Relaxed structures from a DFT study of an O vacancy holding one H in amorphous In-Ga-Zn oxide (In:Ga:Zn = 3:2:1)

They can include metastable forms and reference structures, such as a clean host or a free molecule. Learned potentials proposed many of the starting structures, and made any amorphous part.

A periodic cell (Ga24HIn36O101Zn12, charge +1), relaxed in r2SCAN:
174
Lattice="13.0773 0 0 0 13.0773 0 0 0 13.0773" pbc="T T T"
O 7.271 1.07 0.013
In 1.062 3.882 0.246
O 5.3 6.667 0.438
In 10.584 9.361 0.538
O 0.922 10.479 0.537
Ga 11.813 1.261 0.684
In 8.739 12.761 0.829
In 8.997 5.166 0.92
O 12.596 8.218 0.914
O 3.237 8.945 1.015
O 2.968 12.46 0.998
O 3.106 4.674 1.084
O 1.866 2.171 1.28
O 0.028 0.124 1.443
O 7.705 11.063 1.357
O 4.931 1.621 1.453
In 6.876 2.517 1.529
Zn 7.741 8.482 1.529
Ga 1.3 8.789 1.519
H 5.525 4.146 1.884
O 10.932 10.877 2.038
O 11.386 2.414 2.073
O 0.315 4.604 2.065
O 10.51 5.84 2.13
O 7.876 6.582 2.108
In 12.447 6.475 2.192
O 8.555 3.593 2.265
O 1.466 7.042 2.276
In 12.929 11.295 2.277
Zn 4.322 12.912 2.275
In 3.503 2.857 2.358
In 5.974 5.898 2.421
O 9.565 8.642 2.445
O 6.091 9.208 2.35
O 9.066 0.646 2.581
Ga 2.724 5.753 2.593
Ga 4.335 8.648 2.576
Zn 1.266 0.796 2.923
Ga 9.727 2.318 2.859
Ga 12.629 3.351 3.128
O 4.211 6.836 3.075
O 0.839 9.64 3.125
Ga 6.826 10.846 3.129
O 5.905 12.488 3.215
O 3.165 0.924 3.519
Ga 10.038 10.098 3.503
O 6.68 2.269 3.704
In 9.533 6.862 3.745
O 3.001 4.313 3.84
O 0.694 2.251 3.977
O 3.697 9.533 4.048
O 8.583 11.093 3.99
O 0.662 12.243 4.078
O 11.873 7.024 4.193
O 6.284 5.112 4.347
Zn 9.261 12.983 4.377
Ga 6.303 0.68 4.523
O 11.72 3.921 4.57
Zn 12.858 8.672 4.597
Zn 2.052 10.553 4.562
O 9.426 2.275 4.66
In 7.851 3.775 4.757
O 11.227 9.77 4.853
O 6.256 10.443 4.978
Zn 1.808 3.353 5.101
O 9.252 5.352 5.177
Ga 3.304 0.486 5.293
O 10.914 13.019 5.35
O 8.758 8.226 5.369
Ga 4.897 9.347 5.481
Ga 12.733 12.733 5.528
O 7.678 0.02 5.635
In 4.773 5.762 5.553
O 5.723 7.679 5.669
O 4.988 1.012 5.776
In 11.861 5.529 5.825
O 2.949 11.867 5.813
In 11.076 2.306 5.906
O 1.085 9.421 5.871
O 2.948 6.442 6.032
Zn 7.785 10.964 5.966
O 2.49 1.815 6.365
O 12.78 1.25 6.543
Ga 7.335 7.922 6.518
In 10.339 8.934 6.583
Zn 2.395 8.111 6.744
O 0.916 3.812 6.778
O 0.265 6.609 6.76
O 7.996 3.333 6.891
O 3.883 9.471 7.046
O 9.37 10.814 7.102
O 12.671 11.683 7.062
O 10.982 3.912 7.241
O 4.932 4.352 7.191
Zn 1.761 5.445 7.217
O 10.797 6.91 7.243
In 7.918 1.163 7.367
In 9.357 5.261 7.385
Ga 0.958 2.131 7.538
In 4.226 2.215 7.509
Ga 0.511 10.119 7.516
Ga 3.504 11.352 7.515
O 9.996 1.236 7.626
In 10.769 12.354 7.638
O 7.695 6.48 7.661
O 7.124 9.354 7.687
O 11.928 9.22 8.006
Zn 6.615 3.691 8.129
Ga 12.555 7.403 8.219
O 6.095 1.664 8.283
O 1.265 8.485 8.382
O 3.669 0.214 8.461
O 1.924 11.047 8.541
O 5.101 11.254 8.47
O 2.398 5.948 8.922
O 7.62 12.658 8.854
Ga 5.571 12.968 8.992
In 10.35 2.703 9.135
O 5.339 7.228 9.099
In 5.429 9.307 9.117
In 8.384 10.603 9.078
O 3.608 3.219 9.229
In 4.331 5.278 9.15
O 0.927 1.416 9.252
Ga 7.012 6.56 9.37
O 9.645 4.783 9.49
O 10.441 11.528 9.566
O 6.46 4.761 9.704
O 9.555 8.937 9.763
O 12.544 6.625 9.915
Zn 11.293 9.763 9.886
In 2.07 12.78 9.859
O 12.133 3.367 10.026
O 8.432 2.456 10.085
In 2.061 9.233 10.128
O 11.063 0.913 10.33
O 6.95 9.901 10.476
Ga 12.709 1.705 10.687
In 1.592 5.605 10.737
O 5.804 0.219 10.761
O 13.026 9.513 10.783
In 7.785 0.726 10.881
Ga 3.3 2.651 10.91
In 11.347 5.1 10.87
O 7.932 6.666 10.934
O 4.066 9.172 10.93
In 8.136 4.346 11.056
O 3.88 5.66 11.26
Ga 9.022 8.086 11.282
O 2.131 11.058 11.269
Ga 10.568 12.432 11.302
O 1.844 3.634 11.418
O 0.341 12.848 11.413
O 3.008 0.859 11.451
O 1.831 7.615 11.646
O 8.657 12.083 11.723
In 12.754 7.663 11.905
Ga 0.185 11.002 11.947
O 4.759 2.802 12.017
O 9.88 4.593 12.246
In 3.926 7.543 12.231
O 10.662 7.759 12.152
O 11.356 10.939 12.212
O 13.055 5.503 12.254
In 7.053 10.667 12.384
In 5.029 0.699 12.592
O 12.918 2.139 12.554
In 5.008 4.695 12.768
O 8.46 9.04 12.824
In 3.379 10.766 12.899
O 5.264 11.597 12.924
O 10.451 0.422 12.973
In 1.578 0.586 13.021
O 7.149 4.244 12.99

A periodic cell (Ga24HIn36O101Zn12, charge +1), relaxed in HSE06:
174
Lattice="13.0773 0 0 0 13.0773 0 0 0 13.0773" pbc="T T T"
O 7.251 1.089 0.023
In 1.043 3.873 0.231
O 5.279 6.668 0.439
In 10.587 9.363 0.537
O 0.912 10.481 0.542
Ga 11.816 1.254 0.687
In 8.716 12.804 0.824
In 9.007 5.161 0.923
O 12.613 8.198 0.907
O 3.236 8.964 1.005
O 2.997 12.476 0.961
O 3.099 4.672 1.081
O 1.849 2.171 1.253
O 7.7 11.106 1.347
O 0.034 0.114 1.438
O 4.918 1.642 1.465
In 6.854 2.548 1.512
Zn 7.739 8.453 1.53
Ga 1.302 8.785 1.52
H 5.527 4.154 1.87
O 0.262 4.606 2.016
O 10.961 10.823 2.045
O 11.388 2.403 2.078
O 10.503 5.862 2.132
O 7.863 6.556 2.112
O 8.57 3.561 2.204
In 12.444 6.481 2.199
In 3.458 2.857 2.34
O 1.469 7.037 2.281
O 6.095 9.225 2.326
In 12.935 11.29 2.275
Zn 4.315 12.938 2.287
In 5.968 5.887 2.437
O 9.552 8.626 2.454
O 9.122 0.618 2.587
Ga 2.739 5.76 2.583
Ga 4.345 8.655 2.555
Zn 1.239 0.791 2.938
Ga 9.721 2.306 2.851
O 4.221 6.848 3.05
Ga 12.613 3.368 3.118
O 0.849 9.645 3.121
Ga 6.831 10.854 3.117
O 5.898 12.487 3.226
O 3.141 0.917 3.52
Ga 10.036 10.076 3.501
O 6.733 2.261 3.687
O 2.983 4.309 3.81
In 9.534 6.853 3.752
O 0.708 2.288 3.94
O 3.715 9.532 4.033
O 8.59 11.084 3.977
O 0.622 12.245 4.082
O 11.884 7.016 4.195
O 6.252 5.081 4.355
Zn 9.268 12.972 4.379
Ga 6.308 0.691 4.514
O 11.75 3.936 4.587
Zn 12.859 8.683 4.587
Zn 2.069 10.539 4.574
O 9.447 2.3 4.651
In 7.841 3.767 4.775
O 11.216 9.752 4.856
O 6.273 10.423 4.965
Zn 1.808 3.352 5.099
O 9.214 5.351 5.169
Ga 3.311 0.492 5.295
O 8.768 8.219 5.387
O 10.891 13.003 5.394
Ga 4.909 9.34 5.467
Ga 12.708 12.725 5.54
O 7.676 0.025 5.63
In 4.801 5.768 5.602
O 4.988 1.045 5.749
O 5.74 7.677 5.678
In 11.885 5.537 5.834
O 2.962 11.874 5.813
In 11.068 2.323 5.913
O 1.077 9.427 5.88
Zn 7.798 10.965 5.944
O 2.974 6.439 6.055
O 2.501 1.808 6.375
O 12.78 1.268 6.505
Ga 7.344 7.928 6.535
In 10.345 8.932 6.585
Zn 2.396 8.115 6.749
O 0.945 3.804 6.79
O 0.274 6.601 6.783
O 7.992 3.315 6.889
O 3.88 9.479 7.012
O 9.364 10.8 7.107
O 12.655 11.69 7.08
O 10.978 3.921 7.233
O 4.936 4.352 7.214
Zn 1.774 5.444 7.235
O 10.806 6.907 7.223
In 7.912 1.148 7.362
In 9.368 5.264 7.374
Ga 0.955 2.119 7.526
In 4.223 2.205 7.525
Ga 0.507 10.126 7.523
Ga 3.498 11.334 7.513
O 9.984 1.233 7.641
In 10.748 12.346 7.641
O 7.716 6.481 7.662
O 7.119 9.344 7.715
O 11.927 9.218 8.008
Zn 6.613 3.671 8.137
Ga 12.558 7.41 8.224
O 6.095 1.648 8.264
O 1.267 8.497 8.394
O 3.677 0.21 8.463
O 1.918 11.059 8.538
O 5.066 11.234 8.514
O 2.412 5.925 8.945
O 7.599 12.651 8.854
Ga 5.563 12.954 9.001
In 10.331 2.689 9.146
O 5.356 7.225 9.099
In 8.379 10.599 9.078
O 0.918 1.399 9.239
O 3.65 3.213 9.249
In 4.346 5.276 9.166
In 5.446 9.302 9.154
Ga 7.026 6.555 9.363
O 9.646 4.766 9.476
O 10.418 11.533 9.564
O 6.479 4.762 9.704
O 9.547 8.95 9.776
O 12.512 6.639 9.914
Zn 11.287 9.773 9.894
In 2.078 12.779 9.858
O 12.108 3.343 10.021
O 8.441 2.459 10.128
In 2.051 9.228 10.142
O 11.062 0.899 10.339
O 6.957 9.925 10.492
Ga 12.703 1.687 10.679
O 5.786 0.278 10.756
In 11.355 5.087 10.84
In 1.617 5.605 10.755
O 13.027 9.508 10.799
In 7.761 0.736 10.88
Ga 3.307 2.654 10.923
O 7.947 6.679 10.919
O 4.056 9.141 10.915
In 8.146 4.363 11.058
O 3.895 5.66 11.264
Ga 9.024 8.097 11.292
O 2.142 11.045 11.268
Ga 10.552 12.432 11.31
O 3.001 0.863 11.445
O 1.853 3.641 11.423
O 0.363 12.837 11.414
O 1.831 7.606 11.646
O 8.642 12.118 11.728
In 12.751 7.651 11.9
Ga 0.183 10.999 11.953
O 4.74 2.806 12.054
O 9.88 4.66 12.231
O 13.058 5.494 12.213
In 3.926 7.539 12.226
O 10.67 7.805 12.156
O 11.353 10.943 12.203
In 7.07 10.678 12.396
O 12.91 2.125 12.543
In 5.018 0.701 12.601
In 5.009 4.702 12.774
O 8.456 9.045 12.835
In 3.389 10.774 12.891
O 5.268 11.598 12.875
O 10.452 0.414 12.988
In 1.578 0.582 13.015
O 7.148 4.262 12.975

A periodic cell (Ga24HIn36O101Zn12, net moment 1 μB), relaxed in r2SCAN:
174
Lattice="13.0773 0 0 0 13.0773 0 0 0 13.0773" pbc="T T T"
O 10.462 0.393 0.014
O 7.234 1.008 0.033
In 1.012 3.856 0.172
O 5.291 6.711 0.477
In 10.534 9.374 0.574
O 0.909 10.554 0.597
Ga 11.795 1.286 0.788
O 3.132 12.542 0.75
In 8.989 5.149 0.871
O 12.547 8.316 0.918
In 8.716 12.772 0.919
O 1.96 2.205 1.023
O 3.258 9.027 1.026
O 3.139 4.65 1.184
In 6.833 2.54 1.419
O 7.821 10.974 1.406
O 0.055 0.147 1.532
O 4.888 1.639 1.462
Ga 1.292 8.869 1.507
Zn 7.758 8.451 1.551
H 5.678 4.194 1.829
O 8.643 3.415 1.93
O 0.309 4.65 1.968
O 10.522 5.788 2.109
In 12.437 6.511 2.101
O 7.9 6.551 2.129
O 1.46 7.092 2.089
O 10.91 10.861 2.117
O 11.421 2.386 2.235
Zn 4.386 12.883 2.205
In 12.883 11.289 2.318
In 5.957 5.981 2.387
O 6.126 9.165 2.426
In 3.273 2.776 2.485
O 9.567 8.627 2.479
Ga 2.665 5.817 2.553
Ga 4.33 8.737 2.591
O 9.102 0.602 2.672
Ga 9.639 2.345 2.96
Zn 1.163 0.682 3.106
Ga 12.736 3.375 3.078
O 4.154 6.933 3.078
O 0.864 9.666 3.156
Ga 6.906 10.769 3.156
O 5.957 12.371 3.154
O 3.075 0.568 3.452
O 6.827 2.105 3.595
O 1.213 2.502 3.601
Ga 10.04 10.069 3.579
In 9.543 6.824 3.712
O 2.862 4.695 4.049
O 8.595 11.079 4.045
O 12.015 7.076 4.09
O 3.701 9.625 4.06
O 0.562 12.193 4.181
O 6.043 5.179 4.307
Ga 6.479 0.498 4.433
Zn 9.416 0.006 4.489
In 5.412 3.221 4.61
Zn 12.877 8.708 4.64
Zn 2.044 10.591 4.607
O 9.741 2.055 4.719
O 12.393 3.923 4.763
O 11.171 9.654 4.949
O 6.288 10.494 5.088
Ga 3.346 0.428 5.247
Zn 1.547 3.64 5.15
O 9.777 5.437 5.203
In 4.425 6.021 5.258
O 8.67 8.186 5.341
O 5.042 1.16 5.466
Ga 4.86 9.472 5.521
O 5.614 7.767 5.578
O 10.852 12.508 5.578
O 7.743 0.039 5.706
In 11.802 5.68 5.742
Ga 12.662 12.623 5.668
O 3.103 11.811 5.834
O 1.059 9.503 5.94
In 11.172 2.509 6.017
Zn 7.859 11.084 5.95
O 12.864 1.305 6.258
O 2.867 6.54 6.321
O 2.541 1.627 6.412
Ga 7.242 7.775 6.407
O 4.934 3.966 6.574
In 10.195 8.906 6.668
O 0.171 6.609 6.852
Zn 2.367 8.226 6.904
O 1.146 3.729 6.999
O 3.904 9.492 7.129
O 8.204 3.332 7.205
O 11.15 4.038 7.331
In 9.369 5.19 7.311
O 9.204 10.718 7.263
O 12.765 11.821 7.339
In 7.972 1.28 7.437
Zn 1.653 5.484 7.411
O 7.459 6.151 7.355
O 10.678 7.004 7.422
Ga 0.995 1.987 7.491
O 10.106 1.251 7.646
In 4.202 2.153 7.585
Zn 6.586 4.195 7.6
Ga 0.476 10.153 7.606
Ga 3.56 11.39 7.585
In 10.7 12.306 7.736
O 11.872 9.293 8.034
O 6.032 1.449 8.143
O 7.215 8.663 8.081
Ga 12.412 7.441 8.261
O 5.308 11.23 8.329
O 3.67 0.093 8.524
O 1.178 8.507 8.464
O 1.987 10.992 8.6
O 2.426 6.024 9.045
O 7.741 12.709 8.962
Ga 5.667 12.912 9.012
Ga 6.996 6.84 9.085
O 0.805 1.332 9.213
In 10.249 2.733 9.176
O 3.671 3.302 9.219
O 5.193 7.271 9.209
In 5.378 9.323 9.18
In 8.392 10.639 9.257
O 9.616 4.823 9.445
O 6.39 4.878 9.442
In 4.335 5.349 9.412
O 10.448 11.53 9.656
O 9.564 8.989 9.889
Zn 11.296 9.781 9.934
In 1.993 12.759 9.854
O 12.509 6.663 9.956
O 12.056 3.36 10.069
O 8.393 2.486 10.197
In 2.017 9.241 10.188
O 10.964 0.925 10.417
O 6.866 9.997 10.512
Ga 12.617 1.701 10.71
O 7.857 6.732 10.713
O 5.774 0.186 10.793
In 11.28 5.13 10.829
In 1.501 5.656 10.781
O 12.996 9.529 10.845
Ga 3.256 2.679 10.886
In 7.993 4.469 10.898
In 7.758 0.75 10.972
O 4.028 9.231 11.048
O 1.767 3.65 11.325
Ga 9.008 8.005 11.303
O 2.073 11.079 11.303
O 2.926 0.893 11.355
O 3.781 5.663 11.439
Ga 10.551 12.448 11.399
O 0.258 12.844 11.448
O 1.786 7.662 11.718
O 8.663 12.077 11.789
In 12.694 7.683 11.943
O 4.71 2.806 11.994
Ga 0.149 11.011 12.009
O 9.752 4.744 12.132
O 10.616 7.715 12.22
O 12.996 5.524 12.272
In 3.869 7.565 12.332
O 11.327 10.933 12.296
In 7.112 10.651 12.447
In 4.91 0.689 12.597
O 12.825 2.144 12.582
O 8.414 8.961 12.833
In 3.496 10.755 12.778
O 7.078 4.312 12.865
In 4.942 4.657 12.888
In 1.544 0.55 12.999
O 5.363 11.561 13.002

A periodic cell (Ga24HIn36O101Zn12, net moment 1 μB), relaxed in HSE06:
174
Lattice="13.0773 0 0 0 13.0773 0 0 0 13.0773" pbc="T T T"
O 10.46 0.374 0.032
O 7.228 1.028 0.04
In 0.949 3.825 0.147
O 5.273 6.71 0.483
In 10.543 9.375 0.577
O 0.891 10.549 0.6
O 3.148 12.532 0.735
Ga 11.802 1.264 0.785
In 8.994 5.14 0.876
O 12.553 8.294 0.911
In 8.696 12.806 0.917
O 1.944 2.21 0.996
O 3.26 9.042 1.017
O 3.175 4.641 1.224
In 6.827 2.549 1.425
O 7.823 11.01 1.389
O 0.068 0.142 1.532
O 4.884 1.634 1.458
Zn 7.756 8.431 1.547
Ga 1.287 8.867 1.503
H 5.689 4.182 1.825
O 8.658 3.395 1.904
O 0.265 4.644 1.922
O 10.513 5.815 2.104
O 7.889 6.533 2.134
In 12.436 6.514 2.107
O 1.462 7.088 2.072
O 10.944 10.818 2.127
O 11.435 2.374 2.227
Zn 4.375 12.894 2.218
In 12.897 11.289 2.32
In 3.266 2.774 2.445
In 5.949 5.974 2.38
O 6.131 9.191 2.399
Ga 2.679 5.834 2.549
O 9.556 8.621 2.479
Ga 4.34 8.756 2.575
O 9.104 0.607 2.672
Ga 9.655 2.341 2.948
Zn 1.151 0.692 3.126
Ga 12.737 3.381 3.064
O 4.165 6.956 3.064
Ga 6.915 10.782 3.142
O 5.964 12.379 3.145
O 0.871 9.669 3.153
O 3.058 0.554 3.461
O 6.811 2.127 3.588
O 1.227 2.527 3.576
Ga 10.041 10.054 3.578
In 9.534 6.824 3.709
O 8.605 11.075 4.028
O 2.819 4.786 4.085
O 12.04 7.065 4.089
O 3.717 9.628 4.052
O 0.536 12.199 4.182
O 5.982 5.17 4.289
Ga 6.481 0.513 4.414
Zn 9.425 0.018 4.49
In 5.383 3.216 4.608
Zn 12.877 8.715 4.636
Zn 2.058 10.574 4.622
O 9.784 2.064 4.704
O 12.406 3.933 4.75
O 11.155 9.628 4.954
Zn 1.521 3.683 5.13
O 6.298 10.495 5.071
O 9.781 5.456 5.201
In 4.391 6.051 5.225
Ga 3.352 0.422 5.253
O 5.04 1.159 5.432
O 8.669 8.176 5.353
Ga 4.876 9.476 5.512
O 5.62 7.767 5.559
O 10.843 12.503 5.593
O 7.745 0.052 5.686
In 11.801 5.682 5.736
Ga 12.649 12.619 5.674
O 3.107 11.81 5.843
O 1.064 9.49 5.95
Zn 7.872 11.089 5.928
In 11.182 2.515 6.025
O 12.859 1.301 6.26
O 2.558 1.587 6.45
O 2.954 6.53 6.446
Ga 7.236 7.756 6.404
O 4.959 3.916 6.573
In 10.188 8.9 6.674
O 0.17 6.589 6.861
Zn 2.383 8.226 6.93
O 1.177 3.709 6.993
O 3.915 9.503 7.11
O 8.224 3.312 7.248
O 11.159 4.06 7.298
In 9.377 5.185 7.307
O 9.197 10.709 7.269
O 12.747 11.803 7.333
In 7.966 1.265 7.423
Zn 1.653 5.472 7.433
O 7.471 6.138 7.354
O 10.677 7.005 7.414
Ga 1.004 1.972 7.485
In 4.204 2.156 7.601
Zn 6.597 4.188 7.605
Ga 0.478 10.145 7.611
Ga 3.555 11.381 7.595
O 10.1 1.244 7.658
In 10.695 12.3 7.737
O 11.878 9.279 8.034
O 6.025 1.409 8.102
O 7.196 8.636 8.076
Ga 12.406 7.431 8.256
O 5.288 11.214 8.37
O 3.672 0.077 8.544
O 1.185 8.51 8.481
O 1.978 10.997 8.604
O 7.737 12.716 8.967
Ga 5.658 12.906 9.018
O 2.416 5.982 9.081
Ga 6.993 6.838 9.076
O 0.803 1.315 9.209
In 10.214 2.71 9.19
O 3.705 3.3 9.242
O 5.195 7.277 9.24
In 5.4 9.317 9.201
In 8.403 10.661 9.265
O 9.621 4.8 9.434
O 6.387 4.888 9.444
In 4.336 5.36 9.427
O 10.445 11.532 9.649
O 9.552 9.007 9.891
Zn 11.295 9.779 9.929
In 2.004 12.758 9.862
O 12.475 6.673 9.956
O 12.023 3.329 10.059
In 2.004 9.243 10.204
O 8.404 2.503 10.26
O 10.957 0.905 10.429
O 6.882 10.015 10.512
Ga 12.608 1.677 10.697
O 7.875 6.742 10.691
O 5.767 0.25 10.782
In 11.283 5.112 10.796
In 1.521 5.659 10.818
Ga 3.261 2.683 10.901
In 8 4.497 10.902
O 12.994 9.527 10.86
In 7.744 0.764 10.974
O 4.017 9.22 11.054
O 1.777 3.658 11.342
Ga 9.005 8.021 11.303
O 2.079 11.073 11.307
O 2.926 0.898 11.359
Ga 10.536 12.441 11.407
O 3.79 5.67 11.454
O 0.278 12.84 11.463
O 1.781 7.659 11.725
O 8.65 12.104 11.783
In 12.683 7.673 11.935
O 4.697 2.812 12.024
Ga 0.144 11.009 12.015
O 9.75 4.835 12.12
O 12.986 5.513 12.239
O 10.619 7.776 12.216
In 3.866 7.567 12.334
O 11.322 10.936 12.294
In 7.129 10.66 12.447
In 4.912 0.693 12.597
O 12.8 2.132 12.567
O 8.402 8.965 12.836
In 3.514 10.754 12.76
O 7.08 4.335 12.861
In 4.949 4.662 12.89
O 5.369 11.567 12.939
In 1.561 0.536 13.001

A periodic cell (Ga24HIn36O101Zn12, charge -1), relaxed in r2SCAN:
174
Lattice="13.0773 0 0 0 13.0773 0 0 0 13.0773" pbc="T T T"
O 7.27 1.142 0.044
In 1.079 3.861 0.327
O 5.342 6.798 0.368
In 10.53 9.363 0.569
O 0.903 10.543 0.577
Ga 11.82 1.266 0.727
O 3.166 12.54 0.738
In 9.006 5.145 0.905
O 12.574 8.289 0.919
In 8.692 12.855 0.875
O 3.254 9.031 1.028
O 1.914 2.13 1.234
O 3.055 4.65 1.308
O 0.052 0.111 1.436
O 7.794 11.087 1.372
O 4.925 1.572 1.474
In 6.762 2.667 1.515
Zn 7.651 8.325 1.518
Ga 1.326 8.86 1.513
O 0.226 4.66 2.034
O 10.499 5.866 2.126
O 10.907 10.831 2.079
O 11.475 2.353 2.193
O 8.637 3.497 2.159
O 7.826 6.486 2.163
In 12.43 6.541 2.177
O 1.457 7.115 2.222
Zn 4.364 12.839 2.25
O 6.121 9.263 2.315
In 12.877 11.294 2.302
In 5.942 5.543 2.385
In 3.449 2.759 2.454
Ga 4.4 8.632 2.533
O 9.501 8.617 2.461
O 9.31 0.53 2.651
Ga 2.716 5.874 2.703
Ga 9.752 2.272 2.889
Zn 1.181 0.781 2.971
O 4.322 6.841 3.024
Ga 6.874 10.84 3.119
Ga 12.699 3.391 3.164
O 0.845 9.671 3.156
O 5.981 12.487 3.183
O 3.03 0.467 3.461
Ga 10.008 10.052 3.529
O 6.815 2.212 3.707
In 9.454 6.828 3.727
O 1.064 2.493 3.788
H 4.079 3.008 4.028
O 3.692 9.475 4.034
O 8.574 11.049 4.057
O 0.502 12.271 4.089
O 11.883 7.029 4.198
O 2.737 5.1 4.385
O 6.264 5.073 4.424
Zn 9.241 12.933 4.447
Ga 6.304 0.663 4.524
O 11.826 3.874 4.643
Zn 12.862 8.673 4.623
Zn 2.077 10.521 4.57
O 9.441 2.289 4.691
In 7.832 3.752 4.812
O 11.212 9.752 4.882
O 6.218 10.46 4.973
Zn 1.907 3.531 5.163
O 9.284 5.321 5.187
Ga 3.254 0.44 5.254
In 4.598 5.745 5.447
O 8.725 8.191 5.373
Ga 4.884 9.335 5.47
O 10.836 12.945 5.501
O 5.676 7.66 5.628
Ga 12.661 12.699 5.58
O 7.659 0.011 5.689
O 4.945 0.945 5.732
In 11.839 5.551 5.818
O 1.101 9.402 5.911
O 2.851 11.847 5.859
In 11.043 2.33 5.966
Zn 7.718 10.945 6.02
O 2.476 1.809 6.318
O 12.814 1.306 6.39
Ga 7.273 7.894 6.492
In 10.288 8.926 6.596
O 0.937 3.826 6.849
O 3.293 6.49 6.834
O 0.254 6.637 6.765
O 8.004 3.335 6.937
Zn 2.423 8.157 6.886
O 4.911 4.276 7.114
O 3.914 9.521 7.072
O 9.332 10.799 7.144
O 10.777 6.919 7.245
O 12.677 11.728 7.158
O 10.985 3.95 7.266
Zn 1.688 5.474 7.342
In 7.919 1.172 7.417
In 9.333 5.273 7.402
Ga 0.953 2.119 7.501
In 4.193 2.221 7.47
Ga 0.494 10.134 7.536
Ga 3.5 11.395 7.533
O 10.005 1.259 7.673
O 7.66 6.493 7.67
O 7.097 9.356 7.652
In 10.722 12.342 7.685
O 11.894 9.244 7.998
Zn 6.555 3.712 8.107
O 6.058 1.659 8.248
Ga 12.519 7.423 8.235
O 3.633 0.223 8.445
O 1.205 8.513 8.436
O 5.121 11.31 8.465
O 1.927 11.042 8.569
In 4.2 5.388 8.948
O 7.617 12.685 8.906
Ga 5.553 13.016 9.013
O 2.212 5.951 9.096
In 5.42 9.352 9.081
In 8.366 10.62 9.11
O 0.834 1.384 9.2
In 10.332 2.72 9.18
O 3.571 3.267 9.195
O 5.287 7.28 9.182
Ga 6.946 6.561 9.373
O 9.638 4.792 9.482
O 10.424 11.535 9.608
O 6.396 4.782 9.669
O 9.541 8.949 9.78
In 2.029 12.809 9.843
O 12.394 6.736 9.947
Zn 11.279 9.767 9.893
O 12.125 3.373 10.047
O 8.395 2.463 10.068
In 2.014 9.275 10.163
O 11.026 0.934 10.368
O 6.938 9.906 10.473
Ga 12.683 1.709 10.714
O 5.748 0.322 10.773
O 12.993 9.556 10.817
Ga 3.341 2.713 10.898
In 11.368 5.125 10.871
O 7.924 6.67 10.9
O 4.042 9.268 10.906
In 7.737 0.777 10.959
In 8.127 4.378 11.013
In 1.678 5.608 10.956
O 3.889 5.655 11.268
Ga 9.021 8.064 11.284
O 2.088 11.101 11.291
Ga 10.538 12.459 11.35
O 2.969 0.915 11.368
O 0.299 12.879 11.413
O 1.859 3.61 11.506
O 1.841 7.696 11.711
O 8.643 12.121 11.746
In 12.738 7.695 11.92
Ga 0.155 11.037 11.992
O 4.753 2.833 12.056
In 3.996 7.585 12.146
O 9.899 4.619 12.216
O 10.642 7.778 12.183
O 13.062 5.543 12.286
O 11.328 10.973 12.263
In 7.133 10.638 12.415
In 4.941 0.688 12.626
O 12.893 2.159 12.583
In 5.031 4.742 12.83
O 8.424 8.976 12.846
In 3.492 10.737 12.783
O 7.196 4.309 12.912
O 5.368 11.563 12.869
O 10.438 0.463 13.01
In 1.59 0.581 12.986
